Relaxed surfaces of PdTe15O31 (P1)

Miller indices refer to the conventional cell with roughly a = 9.5 Å, b = 9.5 Å, c = 7.4 Å, alpha = 90.0°, beta = 90.0°, gamma = 90.0°. A slab's termination, or an adsorbate's site, needn't be the most stable one. Unless it was free, the lattice is the bulk crystal's, which may come from another functional.

A (101) slab (62 O, 2 Pd and 30 Te atoms), relaxed in r2SCAN+rVV10 with the first 35 atoms held:
94
Lattice="9.7232 0 0 0.0959 11.9667 0 0 0 27.7118" pbc="T T F"
O 4.49 11.927 11.792
O 9.245 0.199 11.885
O 8.626 8.342 11.888
O 3.685 8.415 12.014
O 6.15 9.717 12.293
O 1.252 9.824 12.287
O 1.846 6.405 12.509
O 6.832 6.312 12.61
O 1.498 1.273 12.992
O 6.456 1.242 13.117
O 0.785 3.89 13.286
O 5.763 3.883 13.39
Te 7.682 8.845 13.443
Te 2.524 8.897 13.43
Te 0.206 11.798 13.639
Te 4.973 11.753 13.605
Te 0.224 5.635 13.73
Te 5.164 5.674 13.744
Te 2.479 2.687 13.759
Te 7.385 2.719 13.828
O 8.186 10.644 13.804
O 3.252 10.609 13.933
O 3.904 1.23 14.351
O 4.484 8.129 14.623
O 9.365 8.238 14.632
O 8.984 1.208 14.72
O 3.803 4.721 15.047
O 8.665 4.72 15.105
O 1.37 6.056 15.166
O 6.211 6.091 15.241
O 1.904 2.618 15.536
O 6.837 2.662 15.618
O 6.288 9.672 15.88
O 1.328 9.821 15.892
O 5.581 0.262 16.305
O 0.616 11.363 7.367
O 6.132 11.789 7.403
Te 6.572 9.95 7.813
O 4.926 9.201 7.858
Te 1.164 9.632 7.905
Te 9.724 1.303 8.107
Te 4.999 1.392 8.091
O 9.366 8.897 8.722
O 9.21 3.13 8.887
O 4.347 3.273 8.855
O 1.576 1.433 9.081
O 3.949 0.227 9.203
O 8.698 0.286 9.348
O 6.316 1.697 9.384
O 1.888 9.974 9.606
O 6.787 10.102 9.704
O 1.234 5.033 9.986
O 6.168 4.982 10.005
O 5.62 7.561 10.422
Te 4.985 3.502 10.61
Te 2.706 0.548 10.679
Te 9.746 3.472 10.7
Te 2.467 6.22 10.749
Pd 0.357 9.184 10.691
Te 5.104 9.345 10.746
Te 7.257 6.364 10.758
Te 7.552 0.598 10.894
O 3.166 2.296 11.086
O 7.973 2.404 11.197
O 3.748 4.882 11.278
O 8.659 4.866 11.324
Te 4.959 8.15 16.419
Pd 0.39 1.72 16.466
Te 9.775 8.223 16.498
Te 2.712 5.166 16.552
Te 2.657 10.973 16.605
Te 7.455 11.011 16.568
Te 7.718 5.177 16.702
Te 5.133 2.004 16.752
O 3.299 6.918 16.839
O 8.164 6.996 16.814
O 3.798 9.539 17.182
O 8.686 9.542 17.261
O 8.758 0.798 17.621
O 9.456 4.593 17.591
O 4.354 4.422 17.78
O 3.901 0.933 18.064
O 1.387 2.29 18.095
O 6.345 2.232 18.255
O 1.892 11.307 18.289
O 6.958 11.242 18.39
Te 7.64 1.06 19.102
Te 2.411 1.185 19.196
O 7.56 5.326 19.313
O 2.276 5.389 19.35
Te 9.187 4.519 19.495
Te 3.888 4.595 19.628
O 8.645 2.698 19.721
O 3.329 2.813 20.021

A (101) slab (62 O, 2 Pd and 30 Te atoms), relaxed in r2SCAN+rVV10 with the first 44 atoms held:
94
Lattice="9.7232 0 0 0.0959 11.9667 0 0 0 28.4506" pbc="T T F"
Te 4.901 3.412 11.652
Te 9.705 3.47 11.733
Te 2.631 0.479 11.79
Pd 0.341 9.094 11.762
Te 7.563 0.494 11.9
Te 2.544 6.258 11.876
Te 7.3 6.333 11.88
Te 5.099 9.331 11.868
O 7.982 2.339 12.032
O 3.15 2.275 12.066
O 3.757 4.844 12.414
O 8.635 4.822 12.507
O 4.49 11.927 12.9
O 9.245 0.199 12.992
O 8.626 8.342 12.996
O 3.685 8.415 13.121
O 6.15 9.717 13.401
O 1.252 9.824 13.395
O 1.846 6.405 13.617
O 6.832 6.312 13.717
O 1.498 1.273 14.1
O 6.456 1.242 14.225
O 0.785 3.89 14.393
O 5.763 3.883 14.498
Te 2.524 8.897 14.538
Te 7.682 8.845 14.55
Te 0.206 11.798 14.746
Te 4.973 11.753 14.713
Te 0.224 5.635 14.838
Te 2.479 2.687 14.866
Te 7.385 2.719 14.935
Te 5.164 5.674 14.852
O 8.186 10.644 14.911
O 3.252 10.609 15.04
O 3.904 1.23 15.458
O 4.484 8.129 15.73
O 9.365 8.238 15.74
O 8.984 1.208 15.827
O 3.803 4.721 16.155
O 8.665 4.72 16.213
O 1.37 6.056 16.273
O 6.211 6.091 16.349
O 1.904 2.618 16.643
O 6.837 2.662 16.726
O 8.207 7.651 7.7
O 1.244 8.651 8.064
O 0.814 11.45 8.449
O 5.912 11.683 8.375
Te 9.605 7.372 8.786
Te 2.157 10.144 8.817
Te 6.535 9.891 8.877
O 4.905 9.094 8.98
Te 4.894 1.284 9.126
Te 9.719 1.278 9.163
O 9.258 3.197 9.887
O 4.336 3.253 9.877
O 3.776 0.116 10.231
O 9.005 8.478 10.179
O 8.661 0.184 10.326
O 1.467 1.418 10.29
O 6.195 1.501 10.435
O 1.901 9.834 10.635
O 6.708 10.195 10.761
O 1.23 5.15 11.104
O 6.175 4.951 11.17
O 5.671 7.577 11.53
O 6.255 9.623 16.898
O 1.216 9.956 16.994
O 5.622 0.269 17.253
Pd 0.394 1.672 17.511
Te 4.945 8.25 17.528
Te 0.138 8.211 17.594
Te 7.548 5.14 17.684
Te 2.728 5.195 17.685
Te 2.602 11.054 17.666
Te 5.107 1.963 17.787
O 3.255 6.952 17.93
Te 7.374 10.881 17.939
O 8.438 6.712 18.096
O 3.717 9.591 18.214
O 8.632 9.304 18.435
O 8.624 0.987 18.634
O 4.375 4.495 18.853
O 8.67 3.867 18.98
O 3.844 0.933 19.053
O 1.232 2.183 19.275
O 6.241 2.297 19.372
O 1.878 11.325 19.381
O 6.644 10.84 19.567
Te 8.109 2.307 19.839
Te 2.425 1.147 20.293
O 2.335 5.462 20.451
Te 3.893 4.601 20.715
O 3.326 2.808 21.032

A (100) slab (62 O, 2 Pd and 30 Te atoms), relaxed in r2SCAN+rVV10 with the first 51 atoms held:
94
Lattice="7.5083 0 0 -0.107 9.7226 0 0 0 32.6501" pbc="T T F"
Te 1.808 7.196 11.647
Te 1.958 2.265 11.704
Te 5.715 2.484 11.871
Te 5.587 7.389 11.852
O 4.093 8.354 12.475
O 2.642 0.59 12.618
O 4.226 3.397 12.577
O 2.367 5.438 12.746
O 7.069 3.047 13.037
O 6.923 7.979 13.019
O 5.152 5.959 13.359
O 5.481 0.882 13.607
Te 3.786 0.015 14.003
Te 3.677 4.969 14.017
Te 7.452 4.803 14.123
Pd 7.169 9.557 14.241
O 1.4 8.666 14.695
O 1.392 3.767 14.782
O 3.173 1.751 15.006
O 3.197 6.686 15.114
O 6.087 4.292 15.337
O 0.242 1.278 15.6
O 0.332 6.221 15.622
Te 1.725 7.397 16.134
Te 1.758 2.239 16.182
Te 5.607 2.581 16.468
Te 5.506 7.336 16.523
O 4.209 8.621 16.956
O 4.161 3.66 17.065
O 2.324 0.562 17.401
O 2.194 5.442 17.48
O 6.946 8.05 17.5
O 7.022 3.065 17.635
O 5.165 1.241 18.038
O 5.053 6.118 17.962
Te 3.727 0.156 18.608
Te 3.574 4.957 18.601
Te -0.02 4.738 18.843
Te 7.398 9.677 18.864
O 1.285 8.546 19.436
O 1.419 3.707 19.456
O 3.233 1.873 19.676
O 3.166 6.704 19.748
O 5.965 9.101 19.946
O 6.097 4.124 20.017
O 0.481 1.242 20.439
O 0.383 6.104 20.402
Te 1.969 2.278 21.031
Te 1.819 7.209 20.974
Te 5.726 2.497 21.199
Te 5.598 7.402 21.18
Te 5.431 2.546 7.239
Te 5.382 7.377 7.27
O 4.184 3.888 7.531
O 4.174 8.758 7.521
O 6.993 3.209 7.968
O 6.934 8.019 8.036
O 2.173 0.689 8.204
O 2.028 5.495 8.267
O 5.077 1.367 8.695
O 4.936 6.216 8.717
Te 3.566 0.169 9.235
Te 3.463 4.974 9.264
Te 0.028 4.757 9.487
Te -0.04 9.635 9.485
O 1.387 3.641 10.119
O 1.326 8.469 10.068
O 3.295 1.879 10.431
O 3.191 6.647 10.498
O 6.115 4.02 10.61
O 6.032 9.019 10.572
O 0.523 1.173 11.073
O 0.388 6.058 11.068
O 4.125 8.382 21.863
O 4.263 3.433 21.962
O 2.694 0.663 22.062
O 2.454 5.504 22.16
O 7.114 3.082 22.306
O 6.976 7.993 22.277
O 5.213 6.009 22.731
O 5.514 0.905 22.935
Te 3.877 0.005 23.359
Te 3.783 4.958 23.39
Pd 7.149 9.542 23.515
Te 7.293 4.8 23.558
O 1.389 8.621 23.945
O 1.326 3.672 24.197
O 5.97 4.197 24.632
O 3.055 1.564 24.69
O 3.228 6.655 24.666
O 0.081 1.109 24.993
O 0.374 6.134 25.153
Te 1.48 2.223 25.438
Te 1.685 7.427 25.381

A (20-1) slab (93 O, 3 Pd and 45 Te atoms), relaxed in r2SCAN+rVV10 with the first 47 atoms held:
141
Lattice="9.7232 0 0 -0.152 17.6869 0 0 0 25.0822" pbc="T T F"
Te 4.749 5.828 11.109
Te -0.112 14.499 11.139
Te 4.656 14.538 11.1
O 5.611 2.946 11.232
Te 9.553 5.741 11.157
O 5.36 11.8 11.244
O 0.633 3.049 11.252
O 4.25 7.588 11.338
O 9.131 7.565 11.445
O 4.173 16.316 11.491
O 9.024 16.195 11.717
O 8.513 1.143 11.855
O 3.651 1.2 11.863
O 3.45 10.143 11.938
O 8.392 10.276 11.881
Te 7.341 17.244 12.142
Te 2.409 17.355 12.14
Te 2.289 8.678 12.245
Te 7.448 8.672 12.191
O 8.483 4.808 12.405
O 3.605 4.899 12.439
O 8.763 13.259 12.375
O 3.682 13.622 12.442
O 6.234 14.846 12.603
O 1.276 14.966 12.649
O 6.053 6.152 12.717
Pd 0.106 11.41 12.777
Te 0.072 2.397 12.93
O 1.093 6.122 12.863
Te 5.012 2.378 12.967
Te 4.864 11.276 12.999
O 6.059 0.842 13.199
O 1.218 0.921 13.174
O 5.915 9.708 13.196
O 1.017 9.701 13.303
O 6.68 3.427 13.738
O 6.616 12.191 13.71
O 1.682 12.278 13.676
O 1.694 3.516 13.842
Te 2.392 5.261 13.908
O 3.017 7.972 13.883
O 7.951 8.096 13.934
O 2.929 16.863 13.89
Te 7.148 5.248 13.981
Te 2.258 14.034 13.96
Te 7.164 13.961 13.983
O 7.761 16.889 13.958
O 8.681 4.284 7.165
Te 4.835 2.85 7.27
O 4.15 4.711 7.336
O 3.736 13.548 7.33
O 5.436 0.821 7.419
Te 0.082 2.855 7.351
O 5.371 9.748 7.407
O 0.666 9.805 7.45
Te -0.091 11.901 7.387
Te 4.63 11.923 7.397
O 8.955 13.714 7.39
O 8.793 7.312 7.665
O 3.99 7.392 7.705
O 8.51 16.543 7.838
O 3.407 16.463 7.859
Te 2.763 6.007 8.012
Te 7.426 6.107 8.081
Te 7.508 15.018 8.114
O 3.384 2.243 8.288
O 8.22 11.157 8.342
Te 2.246 15.037 8.258
O 8.817 1.699 8.451
O 6.115 3.355 8.639
O 3.418 11.093 8.709
O 1.132 3.665 8.76
O 5.876 12.483 8.757
Te 0.086 8.735 8.87
Te 4.932 8.769 8.912
O 0.971 12.422 8.946
Pd 0.058 17.65 8.889
O 1.46 7.481 9.041
Te 4.722 17.579 8.975
O 6.303 7.391 9.095
O 5.836 16.072 9.058
O 1.047 16.025 9.451
O 3.082 5.479 9.799
O 7.949 5.454 9.769
O 6.635 0.796 9.905
O 1.682 0.959 9.851
O 6.542 9.816 9.894
O 2.951 14.274 9.871
O 7.872 14.439 9.891
Te 7.171 2.547 10.087
Te 2.271 2.696 10.058
Te 7.052 11.591 10.089
O 1.399 9.955 10.183
Te 2.245 11.606 10.179
O 4.277 1.348 15.047
Te -0.02 8.371 15.039
O 9.159 1.311 15.123
Te 4.759 8.246 15.071
Te 9.506 17.198 15.115
Te 4.648 17.271 15.08
O 4.232 10.016 15.223
O 5.515 5.471 15.319
O 9.022 10.067 15.265
O 5.666 14.328 15.297
O 0.659 14.414 15.322
O 8.54 3.97 15.946
O 3.63 3.812 16.008
O 3.873 12.498 15.962
O 8.654 12.517 16.065
Te 7.483 2.407 16.244
Te 2.578 11.134 16.259
Te 7.471 11.053 16.323
Te 2.24 2.514 16.372
O 8.684 7.185 16.403
O 3.628 7.442 16.446
O 8.323 16.385 16.426
O 3.466 16.492 16.428
O 6.15 8.597 16.596
O 1.145 8.909 16.647
O 5.977 0.103 16.739
O 1.036 0.029 16.78
Pd 0.15 5.246 16.843
Te 5.036 4.906 17.083
Te 0.273 13.849 17.1
Te 5.145 13.801 17.082
O 6.155 3.432 17.398
O 1.529 12.483 17.41
O 1.219 3.69 17.461
O 6.333 12.441 17.507
O 8.095 1.422 17.714
O 2.992 1.482 17.769
O 6.549 6.144 17.833
O 1.45 6.406 17.808
Te 7.405 7.838 17.774
Te 2.359 8.05 17.817
O 8.021 10.083 17.813
O 3.143 10.189 17.763
O 1.559 15.246 17.846
O 6.377 15.258 17.847
Te 7.152 17.033 17.83
Te 2.29 17.061 17.845

A (201) slab (93 O, 3 Pd and 45 Te atoms), relaxed in r2SCAN+rVV10 with the first 47 atoms held:
141
Lattice="9.7232 0 0 0.1785 17.6673 0 0 0 25.1871" pbc="T T F"
Pd 0.341 12.437 11.104
Te 5.099 12.695 11.126
Te 0.141 3.815 11.188
Te 5.081 3.857 11.189
O 4.402 6.464 11.204
O 9.283 6.57 11.177
O 4.49 15.486 11.239
O 9.341 15.742 11.248
O 0.702 2.021 11.347
O 5.68 2.05 11.448
O 5.595 10.89 11.433
O 1.245 8.481 11.842
O 6.205 8.337 11.88
O 1.594 17.122 11.937
Te 7.3 9.87 12.13
O 6.552 17.134 12.065
Te 2.396 1.043 12.191
Te 7.303 1.096 12.246
Te 2.544 9.799 12.151
O 1.288 4.688 12.404
O 6.15 13.567 12.444
O 1.252 13.666 12.403
O 6.128 4.746 12.463
O 8.626 12.136 12.517
O 3.685 12.246 12.612
O 3.72 3.389 12.734
O 8.582 3.407 12.789
Te 4.901 7.039 12.883
Te 9.705 7.12 12.94
Te 4.973 15.923 13.007
Te 0.206 15.976 13.024
O 3.757 8.642 13.127
O 8.635 8.652 13.223
O 3.999 17.532 13.233
O 7.982 6.153 13.597
O 8.186 14.942 13.562
O 9.08 17.633 13.588
O 3.15 6.103 13.65
O 1.846 10.513 13.745
O 3.252 14.952 13.696
Te 7.682 13.125 13.818
Te 2.524 13.17 13.788
O 1.821 1.567 13.891
O 6.832 10.459 13.871
O 6.754 1.636 13.954
Te 2.631 4.317 13.984
Te 7.563 4.368 14.083
O 5.785 4.707 7.111
Te 5.113 6.579 7.18
O 4.423 8.644 7.335
O 0.931 13.638 7.294
O 5.933 13.585 7.259
Te 0.188 15.441 7.329
Te 5.098 15.369 7.309
O 4.485 17.499 7.333
O 9.25 17.488 7.429
O 9.018 9.254 7.47
O 6.001 1.998 7.707
Pd 0.414 7.564 7.655
O 1.149 1.941 7.762
O 1.19 10.955 7.774
O 1.98 6.409 7.855
Te 7.116 3.512 7.984
O 6.22 10.835 8.004
Te 2.414 3.252 8.101
O 6.604 7.265 8.06
Te 2.318 12.411 8.103
Te 7.235 12.381 8.165
O 1.626 16.122 8.327
O 6.411 16.1 8.406
O 9.024 6.231 8.592
O 3.939 14.79 8.741
O 4.249 5.953 8.801
O 8.803 14.883 8.823
Te 4.936 0.699 8.857
Te 4.841 9.528 8.948
Te 9.594 0.733 8.993
O 3.701 2.209 9.079
O 8.525 2.262 9.127
Te 0.106 9.83 9.082
O 3.716 11.019 9.104
O 1.835 4.028 9.69
O 6.701 4.109 9.727
Te 2.657 6.662 9.671
O 3.095 8.503 9.679
O 8.881 11.395 9.671
Te 7.723 6.891 9.816
O 3.359 17.457 9.827
O 8.021 17.536 9.837
O 8.118 8.721 9.891
O 1.886 12.897 9.86
O 6.747 13.042 9.859
Te 2.767 15.708 10.042
Te 7.657 15.726 10.172
Pd 0.263 1.072 15.036
Te 4.997 1.339 15.096
O 0.923 8.349 15.103
Te 0.287 10.087 15.129
O 9.253 4.308 15.187
O 5.719 8.386 15.239
Te 5.214 10.176 15.187
O 9.299 12.884 15.244
O 5.719 17.232 15.193
O 4.316 4.142 15.309
O 4.354 12.728 15.417
O 0.888 15.195 15.855
O 1.396 5.897 16.001
O 6.195 5.883 16.014
O 5.88 14.82 15.993
Te 2.58 7.343 16.204
Te 7.381 7.323 16.207
Te 7.271 16.104 16.174
Te 2.409 16.245 16.156
O 8.57 0.619 16.348
O 1.569 10.943 16.32
O 1.178 2.222 16.402
O 6.514 10.969 16.416
O 6.108 2.124 16.494
O 3.733 0.846 16.658
O 8.994 9.53 16.842
O 4.132 9.769 16.934
Te 9.654 4.613 17.021
Te 9.62 13.491 17.016
Te 4.702 4.607 17.107
Te 4.665 13.493 17.072
O 3.289 14.859 17.219
O 8.541 6.096 17.391
O 3.694 6.161 17.44
O 8.225 14.691 17.369
Te 7.531 1.455 17.65
O 8.251 3.283 17.554
O 1.81 17.247 17.618
Te 2.383 1.631 17.732
O 1.973 8.336 17.675
O 6.853 8.319 17.737
O 6.841 17.116 17.695
O 3.24 3.419 17.752
O 8.553 12.031 17.839
Te 7.61 10.289 17.865
Te 2.628 10.405 17.863
O 3.291 12.226 17.943
